Relaxed structures: P21/m TiS3(001) on Cmcm TlI(010)

4 cells of TiS3(001) on 3 of TlI(010), with [100] along [001]; the film is strained by +4.6% and +1.2% in the plane and −1.2% along its normal. The learned potential PET-MAD placed the film on the substrate, for up to three pairs of terminations. DFT then relaxed up to 6 Å on each side of the interface, with the rest of the substrate held and the rest of the film rigid, and the same atoms of each slab alone.

The interface (18 I, 72 S, 24 Ti and 18 Tl atoms), relaxed in r2SCAN+rVV10:
132
Lattice="0 5.2152 0 -13.7779 0 0 0 0 56" pbc="T T F"
Tl -11.484 3.899 6.687
Tl -6.891 3.899 6.687
Tl -2.299 3.899 6.687
I -9.191 1.3 7.046
I -4.598 1.3 7.046
I -0.006 1.3 7.046
I -11.475 3.916 9.998
I -6.882 3.916 9.998
I -2.289 3.916 9.998
Tl -9.184 1.306 10.36
Tl -4.592 1.306 10.36
Tl 0.001 1.306 10.36
Tl -9.185 3.911 13.099
Tl -4.593 3.911 13.099
Tl 0 3.911 13.099
I -11.482 1.304 13.497
I -6.889 1.304 13.497
I -2.296 1.304 13.497
I -9.185 3.911 16.42
I -4.593 3.911 16.42
I 0 3.911 16.42
Tl -11.482 1.304 16.819
Tl -6.889 1.304 16.819
Tl -2.296 1.304 16.819
Tl -6.874 3.925 19.533
Tl -2.299 3.925 19.529
Tl -11.476 3.926 19.589
I -13.772 1.321 19.929
I -9.181 1.321 19.928
I -4.587 1.321 19.989
I -6.88 3.942 22.836
I -2.289 3.943 22.83
I -11.472 3.944 22.922
Tl -9.156 1.34 23.232
Tl -0.012 1.34 23.234
Tl -4.583 1.337 23.307
S -13.175 2.995 26.448
S -9.72 2.995 26.447
S -13.175 5.03 26.447
S -9.729 5.031 26.447
S -6.284 5.031 26.449
S -2.842 5.031 26.449
S -6.275 2.995 26.462
S -2.842 2.995 26.462
Ti -11.45 4.013 27.939
Ti -8 4.017 27.942
Ti -4.561 4.02 27.946
Ti -1.122 4.017 27.942
S -11.45 1.402 28.788
S -8.005 1.402 28.789
S -4.561 1.403 28.791
S -1.117 1.402 28.789
S -13.171 4.015 29.688
S -9.728 4.015 29.688
S -6.284 4.017 29.696
S -2.837 4.017 29.696
Ti -13.172 1.399 30.539
Ti -9.727 1.399 30.539
Ti -6.283 1.399 30.539
Ti -2.838 1.399 30.539
S -11.45 0.396 32.047
S -8.005 0.396 32.047
S -4.561 0.396 32.047
S -1.116 0.396 32.047
S -11.451 2.432 32.012
S -8.006 2.432 32.012
S -4.562 2.432 32.012
S -1.117 2.432 32.012
S -13.172 1.799 35.094
S -9.728 1.799 35.094
S -6.284 1.799 35.094
S -2.839 1.799 35.094
S -13.172 3.836 35.061
S -9.727 3.836 35.061
S -6.283 3.836 35.061
S -2.838 3.836 35.061
Ti -11.45 2.831 36.568
Ti -8.005 2.831 36.568
Ti -4.561 2.831 36.568
Ti -1.116 2.831 36.568
S -11.45 0.213 37.425
S -8.005 0.213 37.425
S -4.561 0.213 37.425
S -1.116 0.213 37.425
S -13.172 2.831 38.316
S -9.728 2.831 38.316
S -6.283 2.831 38.316
S -2.839 2.831 38.316
Ti -13.172 0.211 39.173
Ti -9.727 0.211 39.173
Ti -6.283 0.211 39.173
Ti -2.838 0.211 39.173
S -11.451 1.244 40.646
S -8.006 1.244 40.646
S -4.562 1.244 40.646
S -1.117 1.244 40.646
S -11.45 4.422 40.681
S -8.005 4.422 40.681
S -4.561 4.422 40.681
S -1.116 4.422 40.681
S -13.172 0.611 43.728
S -9.728 0.611 43.728
S -6.284 0.611 43.728
S -2.839 0.611 43.728
S -13.172 2.647 43.695
S -9.727 2.647 43.695
S -6.283 2.647 43.695
S -2.838 2.647 43.695
Ti -11.45 1.643 45.203
Ti -8.005 1.643 45.203
Ti -4.561 1.643 45.203
Ti -1.116 1.643 45.203
S -11.448 4.245 46.055
S -8.003 4.245 46.055
S -4.559 4.245 46.055
S -1.114 4.245 46.055
S -13.172 1.644 46.936
S -9.727 1.644 46.936
S -6.283 1.644 46.936
S -2.838 1.644 46.936
Ti -13.17 4.247 47.795
Ti -9.726 4.247 47.795
Ti -6.281 4.247 47.795
Ti -2.837 4.247 47.795
S -11.456 0.053 49.279
S -8.011 0.053 49.279
S -4.567 0.053 49.279
S -1.123 0.053 49.279
S -11.444 3.23 49.284
S -7.999 3.23 49.284
S -4.555 3.23 49.284
S -1.11 3.23 49.284

The strained slab of P21/m TiS3(001) alone (72 S and 24 Ti atoms), relaxed in r2SCAN+rVV10:
96
Lattice="0 5.2152 0 -13.7779 0 0 0 0 35.84" pbc="T T F"
S -13.166 3.002 6.503
S -9.721 3.002 6.503
S -6.277 3.002 6.503
S -2.832 3.002 6.503
S -13.174 5.041 6.499
S -9.73 5.04 6.499
S -6.285 5.04 6.499
S -2.841 5.041 6.499
Ti -11.448 4.024 7.99
Ti -8.003 4.024 7.99
Ti -4.559 4.024 7.99
Ti -1.114 4.024 7.99
S -11.448 1.408 8.838
S -8.003 1.408 8.838
S -4.559 1.408 8.838
S -1.114 1.408 8.838
S -13.17 4.022 9.739
S -9.725 4.021 9.739
S -6.281 4.022 9.739
S -2.837 4.022 9.739
Ti -13.17 1.405 10.587
Ti -9.725 1.405 10.587
Ti -6.281 1.405 10.587
Ti -2.836 1.405 10.587
S -11.448 0.401 12.095
S -8.003 0.401 12.095
S -4.559 0.401 12.095
S -1.114 0.401 12.095
S -11.449 2.438 12.06
S -8.004 2.438 12.06
S -4.56 2.438 12.06
S -1.115 2.438 12.06
S -13.17 1.805 15.142
S -9.726 1.805 15.142
S -6.282 1.805 15.142
S -2.837 1.805 15.142
S -13.17 3.841 15.109
S -9.725 3.841 15.109
S -6.281 3.841 15.109
S -2.836 3.841 15.109
Ti -11.448 2.836 16.616
Ti -8.003 2.836 16.616
Ti -4.559 2.836 16.616
Ti -1.114 2.836 16.616
S -11.447 0.218 17.473
S -8.003 0.218 17.473
S -4.559 0.218 17.473
S -1.114 0.218 17.473
S -13.17 2.836 18.364
S -9.726 2.836 18.364
S -6.281 2.836 18.364
S -2.837 2.836 18.364
Ti -13.17 0.216 19.221
Ti -9.725 0.216 19.221
Ti -6.281 0.216 19.221
Ti -2.836 0.216 19.221
S -11.449 1.249 20.695
S -8.004 1.249 20.695
S -4.56 1.249 20.695
S -1.115 1.249 20.695
S -11.448 4.428 20.73
S -8.003 4.428 20.73
S -4.559 4.428 20.73
S -1.114 4.428 20.73
S -13.17 2.652 23.743
S -9.725 2.652 23.743
S -6.281 2.652 23.743
S -2.836 2.652 23.743
S -13.17 0.616 23.776
S -9.726 0.616 23.776
S -6.282 0.616 23.776
S -2.837 0.616 23.776
Ti -11.448 1.648 25.251
Ti -8.003 1.648 25.251
Ti -4.559 1.648 25.251
Ti -1.114 1.648 25.251
S -11.446 4.251 26.104
S -8.001 4.251 26.104
S -4.557 4.251 26.104
S -1.112 4.251 26.104
S -13.17 1.65 26.985
S -9.725 1.65 26.985
S -6.281 1.65 26.985
S -2.836 1.65 26.985
Ti -13.168 4.253 27.843
Ti -9.724 4.253 27.843
Ti -6.279 4.253 27.843
Ti -2.835 4.253 27.843
S -11.454 0.058 29.327
S -8.009 0.058 29.327
S -4.565 0.058 29.327
S -1.121 0.058 29.327
S -11.442 3.235 29.332
S -7.997 3.235 29.332
S -4.553 3.235 29.332
S -1.108 3.235 29.332
